Relaxed structures: Pnma SrCaSn(100) on I-42d CuBSe2(103)

2 cells of SrCaSn(100) on 2 of CuBSe2(103), with [010] along [010]; the film is strained by +2.6% and −3.6% in the plane and +0.6% along its normal. The learned potential PET-MAD placed the film on the substrate, for up to three pairs of terminations. DFT then relaxed up to 6 Å on each side of the interface, with the rest of the substrate held and the rest of the film rigid, and the same atoms of each slab alone.

The interface (28 B, 24 Ca, 28 Cu, 56 Se, 24 Sn and 24 Sr atoms), relaxed in r2SCAN+rVV10:
184
Lattice="5.2733 0 0 0 18.5273 0 0 0 57.6" pbc="T T F"
Se 1.361 3.364 6.535
Se 3.998 12.628 6.535
Se 1.065 0.191 7.388
Se 3.702 9.455 7.388
B 0.46 2.104 7.602
B 3.097 11.367 7.602
Se 3.973 6.279 8.305
Se 1.336 15.543 8.305
Cu 2.536 4.309 8.378
Cu 5.173 13.572 8.378
B 2.908 7.959 8.45
B 0.271 17.222 8.45
Se 4.23 2.551 8.889
Se 1.593 11.815 8.889
Cu 2.598 0.84 9.168
Cu 5.235 10.104 9.168
Se 1.232 8.115 9.452
Se 3.869 17.379 9.452
B 0 6.442 9.925
B 2.637 15.705 9.925
Se 1.117 4.752 10.247
Se 3.754 14.016 10.247
B 5.255 3.026 10.614
B 2.618 12.29 10.614
Se 1.312 1.481 11.064
Se 3.949 10.745 11.064
Cu 2.647 8.761 11.254
Cu 0.011 18.025 11.254
Se 4.199 6.999 11.634
Se 1.562 16.262 11.634
Cu 2.628 5.269 11.982
Cu 5.265 14.532 11.982
Se 3.955 3.317 12.184
Se 1.318 12.58 12.184
B 2.637 1.771 12.654
B 0 11.035 12.654
Se 3.712 0.018 12.997
Se 1.075 9.282 12.997
B 0 7.529 13.34
B 2.637 16.792 13.34
Se 1.318 5.983 13.81
Se 3.955 15.247 13.81
Cu 0 4.022 14.026
Cu 2.637 13.286 14.026
Se 1.562 2.269 14.369
Se 4.198 11.533 14.369
Cu 0 0.516 14.712
Cu 2.637 9.78 14.712
Se 3.955 7.819 14.929
Se 1.318 17.083 14.929
B 2.637 6.274 15.398
B 0 15.537 15.398
Se 3.712 4.521 15.742
Se 1.075 13.784 15.742
B 2.637 2.768 16.085
B 0 12.031 16.085
Se 3.955 1.222 16.554
Se 1.318 10.486 16.554
Cu 0 8.525 16.771
Cu 2.637 17.789 16.771
Se 1.562 6.772 17.114
Se 4.198 16.036 17.114
Cu 0 5.019 17.457
Cu 2.637 14.283 17.457
Se 1.318 3.058 17.673
Se 3.955 12.322 17.673
B 0 1.513 18.143
B 2.637 10.777 18.143
Se 3.712 9.024 18.486
Se 1.075 18.287 18.486
B 2.637 7.27 18.829
B 0 16.534 18.829
Se 3.955 5.725 19.299
Se 1.318 14.989 19.299
Cu 2.637 3.764 19.515
Cu 0 13.028 19.515
Se 4.198 2.011 19.859
Se 1.562 11.275 19.859
Cu 2.629 0.277 20.198
Cu 0.01 9.471 20.255
Se 3.979 16.85 20.414
Se 1.344 7.516 20.53
B 2.661 15.303 20.833
B 5.225 5.986 20.85
Se 1.06 4.233 21.164
Se 3.765 13.585 21.223
B 5.22 2.546 21.546
B 2.667 11.846 21.598
Se 1.215 0.918 21.997
Se 4.017 10.324 22.116
Cu 5.084 17.439 22.487
Se 4.29 6.466 22.616
Se 1.82 15.924 22.619
Se 3.822 2.962 23.048
Cu 0.026 14.133 22.956
Cu 1.879 7.344 23.109
Cu 2.228 4.994 23.183
Se 1.482 12.288 23.241
B 2.525 1.4 23.504
B 0.069 10.876 23.667
B 3.517 16.418 23.661
B 0.492 5.888 23.936
Se 3.717 18.35 24.227
Se 0.978 9.088 24.392
Cu 3.182 9.779 24.367
Cu 0.356 3.859 24.495
Se 4.446 15.185 24.935
Se 1.583 2.019 25.187
Se 4.473 11.443 25.523
Se 4.847 5.723 25.742
Cu 5.143 0.576 26.057
Sr 2.188 7.004 26.353
Cu 3.437 13.482 26.361
Sr 1.892 16.429 26.37
Ca 1.798 10.83 26.933
Ca 2.284 1.539 27.82
Sn 4.664 8.908 28.311
Sn 4.832 18.226 28.396
Sn 2.061 13.617 28.497
Ca 4.84 5.806 28.743
Sn 2.208 4.404 28.875
Ca 4.693 15.165 29.014
Sr 4.7 11.641 30.157
Sr 4.838 2.511 30.401
Sr 2.103 8.125 30.429
Sr 2.142 17.385 30.594
Ca 2.133 13.827 31.663
Ca 2.156 4.611 31.881
Sn 4.781 6.222 32.345
Sn 4.781 15.485 32.345
Sn 2.143 1.591 32.654
Sn 2.143 10.855 32.654
Ca 4.778 9.202 33.347
Ca 4.778 18.466 33.347
Sr 4.782 3.551 34.454
Sr 4.782 12.815 34.454
Sr 2.146 6.945 34.779
Sr 2.146 16.209 34.779
Ca 2.146 1.298 35.884
Ca 2.146 10.561 35.884
Sn 4.781 8.909 36.575
Sn 4.781 18.173 36.575
Sn 2.145 4.275 36.892
Sn 2.145 13.539 36.892
Ca 4.783 5.928 37.581
Ca 4.783 15.192 37.581
Sr 4.78 2.316 38.689
Sr 4.78 11.58 38.689
Sr 2.143 8.186 39.01
Sr 2.143 17.45 39.01
Ca 2.143 4.571 40.119
Ca 2.143 13.835 40.119
Sn 4.781 6.222 40.812
Sn 4.781 15.485 40.812
Sn 2.143 1.591 41.121
Sn 2.143 10.855 41.121
Ca 4.778 9.202 41.814
Ca 4.778 18.466 41.814
Sr 4.782 3.551 42.921
Sr 4.782 12.815 42.921
Sr 2.146 6.945 43.246
Sr 2.146 16.209 43.246
Ca 2.146 1.298 44.351
Ca 2.146 10.561 44.351
Sn 4.781 8.909 45.042
Sn 4.781 18.173 45.042
Sn 2.145 4.275 45.358
Sn 2.145 13.539 45.358
Ca 4.783 5.926 45.992
Ca 4.783 15.189 45.992
Sr 4.782 2.324 47.166
Sr 4.782 11.587 47.166
Sr 2.143 8.181 47.537
Sr 2.143 17.445 47.537
Ca 2.146 4.64 48.575
Ca 2.146 13.904 48.575
Sn 4.783 6.181 49.115
Sn 4.783 15.445 49.115
Sn 2.139 1.614 49.838
Sn 2.139 10.878 49.838
Ca 4.771 8.945 50.394
Ca 4.771 18.208 50.394
Sr 4.775 3.52 51.075
Sr 4.775 12.784 51.075

The strained slab of Pnma SrCaSn(100) alone (24 Ca, 24 Sn and 24 Sr atoms), relaxed in r2SCAN+rVV10:
72
Lattice="5.2733 0 0 0 18.5273 0 0 0 38.4" pbc="T T F"
Sr 2.161 7.046 6.984
Sr 2.162 16.31 6.985
Ca 2.162 1.583 7.653
Ca 2.16 10.846 7.651
Sn 4.797 8.92 8.224
Sn 4.798 18.183 8.225
Sn 2.162 4.367 8.911
Sn 2.163 13.63 8.911
Ca 4.799 5.897 9.468
Ca 4.8 15.16 9.468
Sr 4.8 2.347 10.507
Sr 4.798 11.609 10.506
Sr 2.162 8.195 10.899
Sr 2.162 17.459 10.899
Ca 2.163 4.591 12.043
Ca 2.163 13.855 12.043
Sn 4.8 6.244 12.697
Sn 4.8 15.507 12.697
Sn 2.162 1.613 13.006
Sn 2.162 10.877 13.006
Ca 4.798 9.224 13.699
Ca 4.798 18.487 13.699
Sr 4.801 3.573 14.806
Sr 4.801 12.836 14.806
Sr 2.165 6.967 15.131
Sr 2.165 16.23 15.131
Ca 2.165 1.319 16.236
Ca 2.165 10.583 16.236
Sn 4.801 8.931 16.927
Sn 4.801 18.195 16.927
Sn 2.165 4.297 17.244
Sn 2.165 13.561 17.244
Ca 4.803 5.95 17.933
Ca 4.803 15.214 17.933
Sr 4.8 2.338 19.041
Sr 4.8 11.601 19.041
Sr 2.162 8.207 19.362
Sr 2.162 17.471 19.362
Ca 2.163 4.593 20.471
Ca 2.163 13.856 20.471
Sn 4.8 6.244 21.163
Sn 4.8 15.507 21.163
Sn 2.162 1.613 21.473
Sn 2.162 10.877 21.473
Ca 4.798 9.224 22.166
Ca 4.798 18.487 22.166
Sr 4.801 3.573 23.273
Sr 4.801 12.836 23.273
Sr 2.165 6.967 23.598
Sr 2.165 16.23 23.598
Ca 2.165 1.319 24.703
Ca 2.165 10.583 24.703
Sn 4.801 8.931 25.394
Sn 4.801 18.195 25.394
Sn 2.165 4.297 25.71
Sn 2.165 13.561 25.71
Ca 4.802 5.947 26.344
Ca 4.802 15.211 26.344
Sr 4.802 2.345 27.518
Sr 4.802 11.609 27.518
Sr 2.162 8.203 27.889
Sr 2.162 17.467 27.889
Ca 2.165 4.662 28.927
Ca 2.165 13.925 28.927
Sn 4.802 6.203 29.467
Sn 4.802 15.467 29.467
Sn 2.159 1.636 30.19
Sn 2.159 10.899 30.19
Ca 4.791 8.966 30.746
Ca 4.791 18.23 30.746
Sr 4.794 3.542 31.427
Sr 4.794 12.805 31.427

The interface (28 B, 24 Ca, 28 Cu, 56 Se, 24 Sn and 24 Sr atoms), relaxed in r2SCAN+rVV10:
184
Lattice="5.2733 0 0 0 18.5273 0 0 0 60.48" pbc="T T F"
Se 4.513 2.544 7.857
Se 1.876 11.807 7.857
Cu 2.8 3.948 8.194
Cu 0.163 13.212 8.194
Se 1.275 7.929 8.271
Se 3.912 17.192 8.271
Cu 3.148 0.839 8.736
Cu 0.512 10.102 8.736
Se 1.081 4.805 9.389
B 0.388 6.676 9.409
Se 3.717 14.069 9.389
B 3.025 15.939 9.409
B 5.24 2.973 9.7
B 2.603 12.237 9.7
Se 1.332 1.429 10.165
Cu 2.465 8.768 10.207
Se 3.969 10.693 10.165
Cu 5.102 18.032 10.207
Se 4.206 7.053 10.749
Se 1.569 16.317 10.749
Cu 2.695 5.251 11.091
Cu 0.058 14.515 11.091
Se 3.973 3.275 11.333
Se 1.336 12.539 11.333
B 2.626 1.732 11.778
B 5.262 10.996 11.778
Se 3.733 -0.001 12.118
Se 1.096 9.263 12.118
B 5.269 7.535 12.485
B 2.632 16.799 12.485
Se 1.325 5.976 12.925
Se 3.962 15.24 12.925
Cu 0 4.022 13.15
Cu 2.637 13.286 13.15
Se 1.562 2.269 13.493
Se 4.198 11.533 13.493
Cu 0 0.516 13.836
Cu 2.637 9.78 13.836
Se 3.955 7.819 14.053
Se 1.318 17.083 14.053
B 2.637 6.274 14.523
B 0 15.537 14.523
Se 3.712 4.521 14.866
Se 1.075 13.784 14.866
B 2.637 2.768 15.209
B 0 12.031 15.209
Se 3.955 1.222 15.678
Se 1.318 10.486 15.678
Cu 0 8.525 15.895
Cu 2.637 17.789 15.895
Se 1.562 6.772 16.238
Se 4.198 16.036 16.238
Cu 0 5.019 16.581
Cu 2.637 14.283 16.581
Se 1.318 3.058 16.798
Se 3.955 12.322 16.798
B 0 1.513 17.267
B 2.637 10.777 17.267
Se 3.712 9.024 17.61
Se 1.075 18.287 17.61
B 2.637 7.27 17.953
B 0 16.534 17.953
Se 3.955 5.725 18.423
Se 1.318 14.989 18.423
Cu 2.637 3.764 18.64
Cu 0 13.028 18.64
Se 4.198 2.011 18.983
Se 1.562 11.275 18.983
Cu 2.637 0.258 19.326
Cu 0 9.522 19.326
Se 1.318 7.561 19.542
Se 3.955 16.825 19.542
B 0 6.016 20.012
B 2.637 15.279 20.012
Se 1.075 4.263 20.355
Se 3.712 13.526 20.355
B 0 2.509 20.698
B 2.637 11.773 20.698
Se 1.27 0.919 21.118
Se 3.918 10.189 21.133
Cu 2.603 8.241 21.385
Cu 5.226 17.506 21.391
Se 4.184 6.532 21.709
Se 1.544 15.79 21.697
Se 3.892 2.761 22.218
Se 1.27 12.03 22.254
Cu 5.242 14.072 22.291
Cu 2.699 4.823 22.464
B 2.561 1.197 22.671
B 5.222 10.45 22.692
Se 1.113 8.746 23.127
Se 3.736 18.037 23.128
B 5.237 7.07 23.424
B 2.625 16.329 23.394
Se 1.019 5.333 24.015
Se 3.67 14.601 23.957
Se 1.689 1.732 24.441
Cu 4.928 3.08 24.362
Cu 2.339 12.176 24.381
Se 4.36 10.935 24.483
B 2.926 5.455 24.652
B 0.187 14.818 24.705
Se 1.128 16.587 24.812
Se 3.784 7.281 24.892
Cu 4.879 0.576 25.01
Cu 2.205 9.783 25.025
B 3.416 2.119 25.525
B 0.786 11.321 25.577
Se 1.011 13.489 25.941
Se 3.496 4.152 26.096
Se 3.875 0.963 27.148
Se 1.259 10.232 27.244
Sr 0.046 7.224 27.737
Sr 0.256 16.639 27.853
Ca 0.138 3.22 28.435
Ca 0.139 12.721 28.61
Sn 2.67 5.314 29.347
Sn 2.856 14.644 29.482
Sn 0.042 9.904 30.089
Sn 0.261 0.65 30.244
Ca 2.703 8.299 30.517
Ca 2.879 17.62 30.534
Sr 2.811 2.659 31.571
Sr 2.782 11.969 31.596
Sr 0.098 5.983 31.826
Sr 0.213 15.356 31.875
Ca 0.179 9.689 33.173
Ca 0.167 0.425 33.284
Sn 2.806 8.053 33.781
Sn 2.806 17.317 33.781
Sn 0.168 3.42 34.09
Sn 0.168 12.684 34.09
Ca 2.804 5.073 34.784
Ca 2.804 14.337 34.784
Sr 2.807 1.46 35.89
Sr 2.807 10.724 35.89
Sr 0.171 7.33 36.216
Sr 0.171 16.594 36.216
Ca 0.171 3.714 37.32
Ca 0.171 12.978 37.32
Sn 2.807 5.366 38.012
Sn 2.807 14.63 38.012
Sn 0.171 0.736 38.328
Sn 0.171 10 38.328
Ca 2.809 8.347 39.017
Ca 2.809 17.61 39.017
Sr 2.806 2.696 40.125
Sr 2.806 11.959 40.125
Sr 0.168 6.089 40.446
Sr 0.168 15.353 40.446
Ca 0.169 0.44 41.556
Ca 0.169 9.704 41.556
Sn 2.806 8.053 42.248
Sn 2.806 17.317 42.248
Sn 0.168 3.42 42.557
Sn 0.168 12.684 42.557
Ca 2.804 5.073 43.251
Ca 2.804 14.337 43.251
Sr 2.807 1.46 44.357
Sr 2.807 10.724 44.357
Sr 0.171 7.33 44.682
Sr 0.171 16.594 44.682
Ca 0.171 3.714 45.787
Ca 0.171 12.978 45.787
Sn 2.807 5.366 46.478
Sn 2.807 14.63 46.478
Sn 0.171 0.736 46.795
Sn 0.171 10 46.795
Ca 2.808 8.349 47.429
Ca 2.808 17.613 47.429
Sr 2.807 2.688 48.602
Sr 2.807 11.951 48.602
Sr 0.168 6.094 48.974
Sr 0.168 15.357 48.974
Ca 0.171 0.371 50.011
Ca 0.171 9.635 50.011
Sn 2.808 8.094 50.551
Sn 2.808 17.358 50.551
Sn 0.165 3.397 51.275
Sn 0.165 12.661 51.275
Ca 2.797 5.33 51.83
Ca 2.797 14.594 51.83
Sr 2.8 1.491 52.511
Sr 2.8 10.755 52.511
